Relaxed structures from a DFT study of the reaction AsH3(g) + H* → AsH2* + H2(g) (exchange with a surface group; the molecule's H atom bonds to the surface group's H atom, and the rest of the molecule stays on the surface) at a surface P atom on H-covered GaP(001)-2×2

They can include metastable forms and reference structures, such as a clean host or a free molecule. Learned potentials proposed many of the starting structures, and made any amorphous part.

A slab (AsGa24H19P32), relaxed in r2SCAN+rVV10 with the first 28 atoms held:
76
Lattice="10.8736 0 0 0 10.8736 0 0 0 27.5" pbc="T T F"
H 0.59 0.59 6
H 6.027 0.59 6
H 2.128 2.128 6
H 7.565 2.128 6
H 4.846 4.846 6
H 10.283 4.846 6
H 0.59 6.027 6
H 6.027 6.027 6
H 2.128 7.565 6
H 7.565 7.565 6
H 4.846 10.283 6
H 10.283 10.283 6
P 1.359 1.359 6.929
P 6.796 1.359 6.929
P 4.078 4.078 6.929
P 9.514 4.078 6.929
P 1.359 6.796 6.929
P 6.796 6.796 6.929
P 4.078 9.514 6.929
P 9.514 9.514 6.929
Ga 2.718 0 8.288
Ga 8.155 0 8.288
Ga 0 2.718 8.288
Ga 5.437 2.718 8.288
Ga 2.718 5.437 8.288
Ga 8.155 5.437 8.288
Ga 0 8.155 8.288
Ga 5.437 8.155 8.288
P 9.464 1.434 9.65
P 6.869 4.029 9.641
P 1.352 4.111 9.642
P 4.027 6.871 9.649
P 1.431 9.467 9.641
P 6.79 9.548 9.643
P 4.114 1.349 9.652
P 9.551 6.786 9.652
Ga 0.031 0.025 10.84
Ga 5.468 5.461 10.838
Ga 2.77 2.777 10.898
Ga 8.208 8.214 10.9
Ga 5.476 0.021 11.124
Ga 0.035 5.455 11.125
Ga 8.207 2.786 11.167
Ga 2.767 8.221 11.165
P 1.39 1.392 12.139
P 6.829 6.825 12.137
P 4.129 4.129 12.169
P 9.567 9.566 12.173
P 6.838 1.398 12.574
P 9.564 4.125 12.608
P 1.396 6.831 12.572
P 4.128 9.562 12.598
Ga 2.692 0.258 13.717
Ga 0.113 2.539 13.73
Ga 5.272 2.821 13.725
Ga 2.969 5.42 13.726
Ga 8.122 5.693 13.727
Ga 5.543 7.975 13.717
Ga 10.708 8.254 13.727
Ga 8.412 10.861 13.731
P 2.044 3.482 14.841
P 7.466 8.926 14.835
P 0.777 10.18 14.846
P 6.194 4.756 14.852
P 3.609 1.909 15.139
P 9.035 7.358 15.142
P 10.082 0.879 15.161
P 4.627 6.33 15.151
H 9.078 3.922 16.048
H 1.713 3.814 16.174
H 6.52 4.431 16.188
H 7.123 9.252 16.168
H 1.116 9.855 16.18
As 9.783 4.403 17.305
H 8.531 5.09 17.81
H 9.449 3.11 18.027

A slab (AsGa24H19P32), relaxed in r2SCAN+rVV10 with the first 28 atoms held:
76
Lattice="10.8736 0 0 0 10.8736 0 0 0 27.5" pbc="T T F"
H 0.59 0.59 6
H 6.027 0.59 6
H 2.128 2.128 6
H 7.565 2.128 6
H 4.846 4.846 6
H 10.283 4.846 6
H 0.59 6.027 6
H 6.027 6.027 6
H 2.128 7.565 6
H 7.565 7.565 6
H 4.846 10.283 6
H 10.283 10.283 6
P 1.359 1.359 6.929
P 6.796 1.359 6.929
P 4.078 4.078 6.929
P 9.514 4.078 6.929
P 1.359 6.796 6.929
P 6.796 6.796 6.929
P 4.078 9.514 6.929
P 9.514 9.514 6.929
Ga 2.718 0 8.288
Ga 8.155 0 8.288
Ga 0 2.718 8.288
Ga 5.437 2.718 8.288
Ga 2.718 5.437 8.288
Ga 8.155 5.437 8.288
Ga 0 8.155 8.288
Ga 5.437 8.155 8.288
P 9.464 1.434 9.65
P 6.868 4.029 9.64
P 1.351 4.111 9.642
P 1.43 9.467 9.641
P 6.79 9.547 9.643
P 4.114 1.35 9.651
P 9.55 6.786 9.651
P 4.028 6.87 9.65
Ga 0.032 0.026 10.841
Ga 5.471 5.462 10.84
Ga 2.769 2.777 10.898
Ga 8.206 8.211 10.9
Ga 5.476 0.022 11.123
Ga 0.032 5.453 11.123
Ga 8.208 2.788 11.166
Ga 2.766 8.221 11.164
P 1.387 1.396 12.141
P 6.834 6.82 12.144
P 4.129 4.129 12.169
P 9.566 9.565 12.171
P 6.837 1.401 12.574
P 9.562 4.125 12.607
P 1.393 6.831 12.568
P 4.127 9.564 12.595
Ga 2.693 0.26 13.714
Ga 0.107 2.544 13.735
Ga 5.271 2.822 13.727
Ga 2.966 5.422 13.722
Ga 8.13 5.691 13.742
Ga 5.544 7.978 13.713
Ga 10.704 8.25 13.725
Ga 8.409 10.859 13.726
P 2.039 3.484 14.84
P 7.464 8.93 14.832
P 0.782 10.173 14.84
P 6.188 4.762 14.855
P 3.605 1.912 15.141
P 4.621 6.337 15.146
P 10.087 0.868 15.152
P 9.033 7.364 15.152
H 1.711 3.815 16.174
H 6.486 4.439 16.198
H 7.119 9.257 16.164
H 1.12 9.85 16.175
As 9.345 3.845 16.93
H 8.222 2.865 17.204
H 8.794 4.862 17.913
H 10.24 3.199 17.967

A slab (AsGa24H19P32), relaxed in r2SCAN+rVV10 with the first 28 atoms held:
76
Lattice="10.8736 0 0 0 10.8736 0 0 0 27.5" pbc="T T F"
H 0.59 0.59 6
H 6.027 0.59 6
H 2.128 2.128 6
H 7.565 2.128 6
H 4.846 4.846 6
H 10.283 4.846 6
H 0.59 6.027 6
H 6.027 6.027 6
H 2.128 7.565 6
H 7.565 7.565 6
H 4.846 10.283 6
H 10.283 10.283 6
P 1.359 1.359 6.929
P 6.796 1.359 6.929
P 4.078 4.078 6.929
P 9.514 4.078 6.929
P 1.359 6.796 6.929
P 6.796 6.796 6.929
P 4.078 9.514 6.929
P 9.514 9.514 6.929
Ga 2.718 0 8.288
Ga 8.155 0 8.288
Ga 0 2.718 8.288
Ga 5.437 2.718 8.288
Ga 2.718 5.437 8.288
Ga 8.155 5.437 8.288
Ga 0 8.155 8.288
Ga 5.437 8.155 8.288
P 9.467 1.432 9.65
P 6.869 4.03 9.641
P 1.35 4.114 9.642
P 1.432 9.466 9.64
P 6.789 9.547 9.643
P 4.114 1.349 9.652
P 9.55 6.787 9.652
P 4.03 6.87 9.65
Ga 0.032 0.023 10.84
Ga 5.469 5.462 10.84
Ga 2.77 2.778 10.894
Ga 8.209 8.214 10.899
Ga 5.476 0.02 11.126
Ga 0.039 5.46 11.128
Ga 8.208 2.785 11.166
Ga 2.769 8.22 11.166
P 1.392 1.391 12.136
P 6.829 6.827 12.14
P 4.127 4.13 12.168
P 9.569 9.565 12.173
P 6.838 1.397 12.571
P 9.565 4.127 12.605
P 1.4 6.836 12.578
P 4.127 9.559 12.604
Ga 2.691 0.26 13.72
Ga 0.11 2.536 13.722
Ga 5.268 2.819 13.721
Ga 2.973 5.42 13.732
Ga 8.128 5.698 13.724
Ga 5.551 7.975 13.727
Ga 10.707 8.258 13.735
Ga 8.411 10.859 13.731
P 2.034 3.484 14.841
P 6.207 4.746 14.843
P 7.47 8.93 14.841
P 0.771 10.19 14.852
P 3.604 1.915 15.143
P 10.074 0.889 15.16
P 4.641 6.32 15.162
P 9.036 7.356 15.152
H 1.691 3.814 16.173
H 6.544 4.405 16.174
H 7.121 9.249 16.174
H 1.119 9.867 16.184
H 6.931 5.735 17.998
As 6.889 7.163 18.503
H 8.061 6.913 19.433
H 5.891 6.798 19.587

A slab (AsGa24H17P32), relaxed in r2SCAN+rVV10 with the first 28 atoms held:
74
Lattice="10.8736 0 0 0 10.8736 0 0 0 27.5" pbc="T T F"
H 0.59 0.59 6
H 6.027 0.59 6
H 2.128 2.128 6
H 7.565 2.128 6
H 4.846 4.846 6
H 10.283 4.846 6
H 0.59 6.027 6
H 6.027 6.027 6
H 2.128 7.565 6
H 7.565 7.565 6
H 4.846 10.283 6
H 10.283 10.283 6
P 1.359 1.359 6.929
P 6.796 1.359 6.929
P 4.078 4.078 6.929
P 9.514 4.078 6.929
P 1.359 6.796 6.929
P 6.796 6.796 6.929
P 4.078 9.514 6.929
P 9.514 9.514 6.929
Ga 2.718 0 8.288
Ga 8.155 0 8.288
Ga 0 2.718 8.288
Ga 5.437 2.718 8.288
Ga 2.718 5.437 8.288
Ga 8.155 5.437 8.288
Ga 0 8.155 8.288
Ga 5.437 8.155 8.288
P 4.111 1.352 9.647
P 9.463 1.436 9.647
P 6.865 4.033 9.644
P 1.351 4.112 9.644
P 9.549 6.789 9.648
P 1.434 9.463 9.639
P 6.789 9.549 9.645
P 4.031 6.867 9.65
Ga 0.029 0.026 10.82
Ga 2.794 2.797 10.899
Ga 5.465 5.465 10.859
Ga 8.19 8.193 10.901
Ga 5.468 0.027 11.119
Ga 0.033 5.464 11.121
Ga 8.207 2.785 11.166
Ga 2.772 8.218 11.167
P 1.411 1.377 12.12
P 4.146 4.123 12.193
P 6.838 6.809 12.159
P 9.579 9.551 12.159
P 6.798 1.431 12.569
P 9.535 4.16 12.602
P 1.41 6.818 12.572
P 4.144 9.548 12.6
Ga 0.201 2.675 13.621
Ga 8.257 10.767 13.63
Ga 2.76 0.291 13.7
Ga 5.514 7.911 13.741
Ga 10.675 8.189 13.71
Ga 5.36 2.966 13.826
Ga 3.031 5.453 13.751
Ga 7.981 5.605 13.82
P 10.117 0.832 14.839
P 2.068 3.499 14.849
P 7.453 8.885 14.848
P 0.836 10.124 14.807
P 3.624 1.927 15.142
P 9.027 7.331 15.147
P 6.295 4.664 15.189
P 4.68 6.28 15.217
H 1.653 3.795 16.169
H 7.136 9.287 16.166
H 1.035 9.944 16.199
H 8.802 2.444 16.684
As 9.82 1.382 17.079
H 8.724 0.347 17.289
